Relaxed structures from a DFT study of the reaction Cl* + H* → HCl(g) (recombinative desorption) at the two atoms of one dimer (Si-Cl and Si-H) on otherwise H-covered Si(001)-2×1, with one As atom just under the site

They can include metastable forms and reference structures, such as a clean host or a free molecule. Learned potentials proposed many of the starting structures, and made any amorphous part.

A slab (AsClH47Si111, net moment 1 μB), relaxed in r2SCAN+rVV10 with the first 64 atoms held:
160
Lattice="15.3748 0 0 0 15.3748 0 0 0 25" pbc="T T F"
H 1.922 0.789 6
H 5.766 0.789 6
H 9.609 0.789 6
H 13.453 0.789 6
H 1.922 3.055 6
H 5.766 3.055 6
H 9.609 3.055 6
H 13.453 3.055 6
H 1.922 4.633 6
H 5.766 4.633 6
H 9.609 4.633 6
H 13.453 4.633 6
H 1.922 6.899 6
H 5.766 6.899 6
H 9.609 6.899 6
H 13.453 6.899 6
H 1.922 8.476 6
H 5.766 8.476 6
H 9.609 8.476 6
H 13.453 8.476 6
H 1.922 10.742 6
H 5.766 10.742 6
H 9.609 10.742 6
H 13.453 10.742 6
H 1.922 12.32 6
H 5.766 12.32 6
H 9.609 12.32 6
H 13.453 12.32 6
H 1.922 14.586 6
H 5.766 14.586 6
H 9.609 14.586 6
H 13.453 14.586 6
Si 1.922 1.922 6.968
Si 5.766 1.922 6.968
Si 9.609 1.922 6.968
Si 13.453 1.922 6.968
Si 1.922 5.766 6.968
Si 5.766 5.766 6.968
Si 9.609 5.766 6.968
Si 13.453 5.766 6.968
Si 1.922 9.609 6.968
Si 5.766 9.609 6.968
Si 9.609 9.609 6.968
Si 13.453 9.609 6.968
Si 1.922 13.453 6.968
Si 5.766 13.453 6.968
Si 9.609 13.453 6.968
Si 13.453 13.453 6.968
Si 0 1.922 8.327
Si 3.844 1.922 8.327
Si 7.687 1.922 8.327
Si 11.531 1.922 8.327
Si 0 5.766 8.327
Si 3.844 5.766 8.327
Si 7.687 5.766 8.327
Si 11.531 5.766 8.327
Si 0 9.609 8.327
Si 3.844 9.609 8.327
Si 7.687 9.609 8.327
Si 11.531 9.609 8.327
Si 0 13.453 8.327
Si 3.844 13.453 8.327
Si 7.687 13.453 8.327
Si 11.531 13.453 8.327
Si 3.878 0 9.684
Si 7.658 0 9.685
Si 11.565 -0.001 9.684
Si 15.343 -0.001 9.682
Si 3.871 3.842 9.678
Si 7.659 3.845 9.68
Si 11.562 3.847 9.688
Si 15.342 3.844 9.683
Si 3.87 7.689 9.68
Si 7.658 7.686 9.679
Si 11.561 7.684 9.688
Si 15.341 7.688 9.683
Si 3.878 11.532 9.681
Si 7.658 11.531 9.685
Si 11.565 11.532 9.685
Si 15.344 11.532 9.683
Si 1.923 -0.001 10.955
Si 1.923 3.841 10.958
Si 9.604 3.833 10.969
Si 1.921 7.69 10.958
Si 9.602 7.694 10.968
Si 1.925 11.532 10.956
Si 9.612 11.538 10.962
Si 9.612 15.368 10.96
Si 5.766 3.829 11.106
Si 13.455 3.844 11.123
Si 5.765 7.7 11.106
Si 13.454 7.688 11.124
Si 5.766 11.54 11.121
Si 13.457 11.536 11.123
Si 5.767 15.37 11.124
Si 13.456 15.37 11.122
Si 1.925 1.919 12.272
Si 9.619 1.912 12.269
Si 1.927 5.766 12.269
Si 9.655 5.766 12.271
Si 1.925 9.612 12.272
Si 9.622 9.614 12.269
Si 1.924 13.453 12.272
Si 9.611 13.453 12.279
Si 5.702 5.764 12.448
Si 5.769 1.919 12.522
Si 13.459 1.918 12.52
Si 13.464 5.765 12.518
Si 5.759 9.615 12.516
Si 13.46 9.614 12.52
Si 5.77 13.453 12.528
Si 13.453 13.454 12.527
Si 7.797 9.646 13.74
Si 0.113 1.92 13.765
Si 3.739 1.919 13.763
Si 7.807 1.903 13.753
Si 11.429 1.912 13.76
Si 0.117 5.766 13.766
Si 3.734 5.766 13.775
As 7.791 5.764 13.778
Si 11.448 5.764 13.794
Si 0.114 9.611 13.765
Si 3.736 9.614 13.766
Si 11.431 9.621 13.762
Si 0.111 13.453 13.765
Si 3.738 13.453 13.764
Si 7.798 13.455 13.77
Si 11.425 13.453 13.77
Si 8.483 7.784 14.943
Si 0.721 -0.001 14.985
Si 3.13 -0.001 14.985
Si 8.414 0.001 14.982
Si 10.816 0.001 14.983
Si 0.723 3.842 14.984
Si 3.132 3.838 14.986
Si 8.475 3.757 14.99
Si 10.85 3.82 14.988
Si 0.724 7.689 14.983
Si 3.134 7.693 14.988
Si 10.859 7.71 14.985
Si 0.721 11.532 14.985
Si 3.129 11.534 14.987
Si 8.411 11.536 14.985
Si 10.813 11.531 14.984
H 7.859 3.92 16.336
H 0.187 0.001 16.379
H 3.666 0.002 16.378
H 7.868 0.013 16.372
H 11.357 0.01 16.374
H 0.19 3.844 16.378
H 3.67 3.843 16.378
H 11.38 3.832 16.383
H 0.19 7.686 16.377
H 3.67 7.689 16.381
H 11.352 7.698 16.394
H 0.186 11.53 16.379
H 3.666 11.531 16.379
H 7.859 11.514 16.371
H 11.353 11.522 16.376
Cl 7.619 7.591 16.824

A slab (AsH46Si111, net moment 1 μB), relaxed in r2SCAN+rVV10 with the first 64 atoms held:
158
Lattice="15.3748 0 0 0 15.3748 0 0 0 25" pbc="T T F"
H 1.922 0.789 6
H 5.766 0.789 6
H 9.609 0.789 6
H 13.453 0.789 6
H 1.922 3.055 6
H 5.766 3.055 6
H 9.609 3.055 6
H 13.453 3.055 6
H 1.922 4.633 6
H 5.766 4.633 6
H 9.609 4.633 6
H 13.453 4.633 6
H 1.922 6.899 6
H 5.766 6.899 6
H 9.609 6.899 6
H 13.453 6.899 6
H 1.922 8.476 6
H 5.766 8.476 6
H 9.609 8.476 6
H 13.453 8.476 6
H 1.922 10.742 6
H 5.766 10.742 6
H 9.609 10.742 6
H 13.453 10.742 6
H 1.922 12.32 6
H 5.766 12.32 6
H 9.609 12.32 6
H 13.453 12.32 6
H 1.922 14.586 6
H 5.766 14.586 6
H 9.609 14.586 6
H 13.453 14.586 6
Si 1.922 1.922 6.968
Si 5.766 1.922 6.968
Si 9.609 1.922 6.968
Si 13.453 1.922 6.968
Si 1.922 5.766 6.968
Si 5.766 5.766 6.968
Si 9.609 5.766 6.968
Si 13.453 5.766 6.968
Si 1.922 9.609 6.968
Si 5.766 9.609 6.968
Si 9.609 9.609 6.968
Si 13.453 9.609 6.968
Si 1.922 13.453 6.968
Si 5.766 13.453 6.968
Si 9.609 13.453 6.968
Si 13.453 13.453 6.968
Si 0 1.922 8.327
Si 3.844 1.922 8.327
Si 7.687 1.922 8.327
Si 11.531 1.922 8.327
Si 0 5.766 8.327
Si 3.844 5.766 8.327
Si 7.687 5.766 8.327
Si 11.531 5.766 8.327
Si 0 9.609 8.327
Si 3.844 9.609 8.327
Si 7.687 9.609 8.327
Si 11.531 9.609 8.327
Si 0 13.453 8.327
Si 3.844 13.453 8.327
Si 7.687 13.453 8.327
Si 11.531 13.453 8.327
Si 3.875 -0.001 9.684
Si 7.656 0 9.684
Si 11.566 0 9.683
Si 15.341 0 9.683
Si 3.868 3.844 9.681
Si 7.656 3.842 9.676
Si 11.57 3.844 9.682
Si 15.337 3.846 9.687
Si 3.871 7.687 9.684
Si 7.661 7.687 9.68
Si 11.569 7.687 9.687
Si 15.338 7.687 9.686
Si 3.878 11.53 9.688
Si 7.658 11.532 9.685
Si 11.565 11.532 9.685
Si 15.337 11.53 9.687
Si 9.608 3.83 10.948
Si 1.918 3.844 10.961
Si 1.92 7.69 10.961
Si 9.608 7.71 10.96
Si 1.92 11.53 10.957
Si 9.61 11.529 10.959
Si 1.92 15.373 10.958
Si 9.611 15.369 10.956
Si 13.454 -0.001 11.127
Si 5.767 3.821 11.111
Si 13.45 3.854 11.137
Si 5.771 7.71 11.116
Si 13.455 7.693 11.136
Si 5.771 11.528 11.13
Si 13.449 11.523 11.134
Si 5.766 15.366 11.124
Si 9.7 5.766 12.235
Si 1.918 1.92 12.274
Si 9.617 1.916 12.269
Si 1.926 5.767 12.276
Si 1.918 9.611 12.278
Si 9.632 9.618 12.293
Si 1.921 13.451 12.274
Si 9.615 13.45 12.273
Si 5.756 1.913 12.526
Si 13.452 1.924 12.525
Si 5.719 5.763 12.472
Si 13.435 5.775 12.544
Si 5.775 9.61 12.545
Si 13.425 9.607 12.549
Si 5.771 13.449 12.534
Si 13.45 13.452 12.526
Si 7.793 1.916 13.749
As 7.827 5.803 13.722
Si 0.107 1.922 13.77
Si 3.729 1.917 13.768
Si 11.424 1.927 13.769
Si 0.108 5.771 13.771
Si 3.736 5.768 13.789
Si 11.414 5.87 13.822
Si 11.404 9.521 13.815
Si 0.099 9.607 13.766
Si 3.734 9.611 13.768
Si 7.812 9.604 13.778
Si 7.806 13.449 13.771
Si 11.423 13.44 13.771
Si 0.107 13.45 13.766
Si 3.735 13.45 13.767
Si 8.414 0.003 14.989
Si 0.716 3.846 14.987
Si 3.126 3.836 14.992
Si 8.44 3.831 14.953
Si 10.844 3.879 14.96
Si 0.716 7.691 14.992
Si 3.126 7.698 14.996
Si 8.623 7.73 14.971
Si 0.714 11.528 14.986
Si 3.123 11.531 14.989
Si 8.429 11.53 14.996
Si 10.839 11.501 14.979
Si 0.715 15.372 14.986
Si 3.124 15.37 14.988
Si 10.822 15.372 14.984
Si 10.997 7.689 15.296
H 7.826 3.985 16.303
H 0.182 -0.001 16.381
H 3.662 0.001 16.381
H 7.872 0.016 16.38
H 11.351 0.007 16.38
H 0.188 3.844 16.383
H 3.664 3.836 16.385
H 11.305 3.857 16.38
H 0.187 7.686 16.387
H 3.668 7.693 16.387
H 0.182 11.532 16.381
H 3.661 11.532 16.381
H 7.885 11.538 16.386
H 11.356 11.537 16.38

A slab (AsH46Si111, net moment 1 μB), relaxed in r2SCAN+rVV10 with the first 64 atoms held:
158
Lattice="15.3748 0 0 0 15.3748 0 0 0 25" pbc="T T F"
H 1.922 0.789 6
H 5.766 0.789 6
H 9.609 0.789 6
H 13.453 0.789 6
H 1.922 3.055 6
H 5.766 3.055 6
H 9.609 3.055 6
H 13.453 3.055 6
H 1.922 4.633 6
H 5.766 4.633 6
H 9.609 4.633 6
H 13.453 4.633 6
H 1.922 6.899 6
H 5.766 6.899 6
H 9.609 6.899 6
H 13.453 6.899 6
H 1.922 8.476 6
H 5.766 8.476 6
H 9.609 8.476 6
H 13.453 8.476 6
H 1.922 10.742 6
H 5.766 10.742 6
H 9.609 10.742 6
H 13.453 10.742 6
H 1.922 12.32 6
H 5.766 12.32 6
H 9.609 12.32 6
H 13.453 12.32 6
H 1.922 14.586 6
H 5.766 14.586 6
H 9.609 14.586 6
H 13.453 14.586 6
Si 1.922 1.922 6.968
Si 5.766 1.922 6.968
Si 9.609 1.922 6.968
Si 13.453 1.922 6.968
Si 1.922 5.766 6.968
Si 5.766 5.766 6.968
Si 9.609 5.766 6.968
Si 13.453 5.766 6.968
Si 1.922 9.609 6.968
Si 5.766 9.609 6.968
Si 9.609 9.609 6.968
Si 13.453 9.609 6.968
Si 1.922 13.453 6.968
Si 5.766 13.453 6.968
Si 9.609 13.453 6.968
Si 13.453 13.453 6.968
Si 0 1.922 8.327
Si 3.844 1.922 8.327
Si 7.687 1.922 8.327
Si 11.531 1.922 8.327
Si 0 5.766 8.327
Si 3.844 5.766 8.327
Si 7.687 5.766 8.327
Si 11.531 5.766 8.327
Si 0 9.609 8.327
Si 3.844 9.609 8.327
Si 7.687 9.609 8.327
Si 11.531 9.609 8.327
Si 0 13.453 8.327
Si 3.844 13.453 8.327
Si 7.687 13.453 8.327
Si 11.531 13.453 8.327
Si 3.874 -0.001 9.683
Si 7.653 0 9.683
Si 11.563 0 9.684
Si 15.339 0 9.684
Si 3.868 3.844 9.68
Si 7.652 3.842 9.676
Si 11.565 3.845 9.684
Si 15.338 3.845 9.686
Si 3.877 7.687 9.684
Si 7.66 7.687 9.684
Si 11.567 7.687 9.684
Si 15.343 7.687 9.686
Si 3.883 11.53 9.688
Si 7.656 11.532 9.685
Si 11.563 11.532 9.685
Si 15.342 11.531 9.685
Si 1.919 3.844 10.961
Si 9.602 3.832 10.951
Si 1.925 7.69 10.96
Si 9.613 7.712 10.96
Si 1.924 11.529 10.957
Si 9.609 11.529 10.958
Si 1.919 15.372 10.958
Si 9.608 15.369 10.957
Si 13.45 0.001 11.129
Si 5.764 3.824 11.112
Si 13.449 3.849 11.133
Si 5.771 7.711 11.124
Si 13.454 7.693 11.129
Si 5.773 11.519 11.134
Si 13.452 11.531 11.128
Si 5.763 15.363 11.122
Si 9.659 5.77 12.24
Si 1.916 1.92 12.273
Si 9.608 1.916 12.27
Si 1.93 5.767 12.276
Si 1.929 9.611 12.278
Si 9.602 9.62 12.293
Si 9.608 13.45 12.274
Si 1.921 13.451 12.274
Si 5.751 1.91 12.52
Si 13.448 1.925 12.531
Si 5.733 5.759 12.479
Si 13.449 5.776 12.534
Si 13.448 9.611 12.534
Si 5.77 13.446 12.529
Si 13.449 13.453 12.53
Si 5.802 9.61 12.56
Si 7.782 1.912 13.748
As 7.814 5.847 13.749
Si 0.106 1.922 13.771
Si 3.727 1.917 13.767
Si 11.413 1.927 13.77
Si 0.114 5.77 13.772
Si 3.742 5.767 13.786
Si 11.416 5.805 13.793
Si 7.829 9.518 13.816
Si 0.112 9.609 13.767
Si 3.748 9.61 13.765
Si 11.422 9.608 13.778
Si 3.736 13.449 13.766
Si 7.799 13.434 13.772
Si 0.108 13.45 13.767
Si 11.417 13.452 13.769
Si 8.395 3.845 14.94
Si 10.653 7.712 14.927
Si 10.809 0.002 14.986
Si 0.719 3.845 14.988
Si 3.128 3.837 14.991
Si 10.801 3.861 14.973
Si 0.725 7.691 14.992
Si 3.135 7.697 14.994
Si 0.721 11.529 14.987
Si 3.129 11.528 14.987
Si 8.4 11.496 14.985
Si 10.809 11.532 14.99
Si 0.716 15.372 14.987
Si 3.124 15.369 14.987
Si 8.401 15.37 14.987
Si 8.254 7.696 15.339
H 7.798 3.984 16.299
H 3.661 0.001 16.38
H 7.862 0.011 16.379
H 11.341 0.009 16.381
H 0.188 3.845 16.383
H 3.664 3.834 16.384
H 11.278 3.857 16.387
H 0.189 7.688 16.385
H 3.671 7.69 16.386
H 0.185 11.53 16.38
H 3.664 11.533 16.381
H 7.879 11.532 16.385
H 11.348 11.544 16.382
H 0.182 15.373 16.381
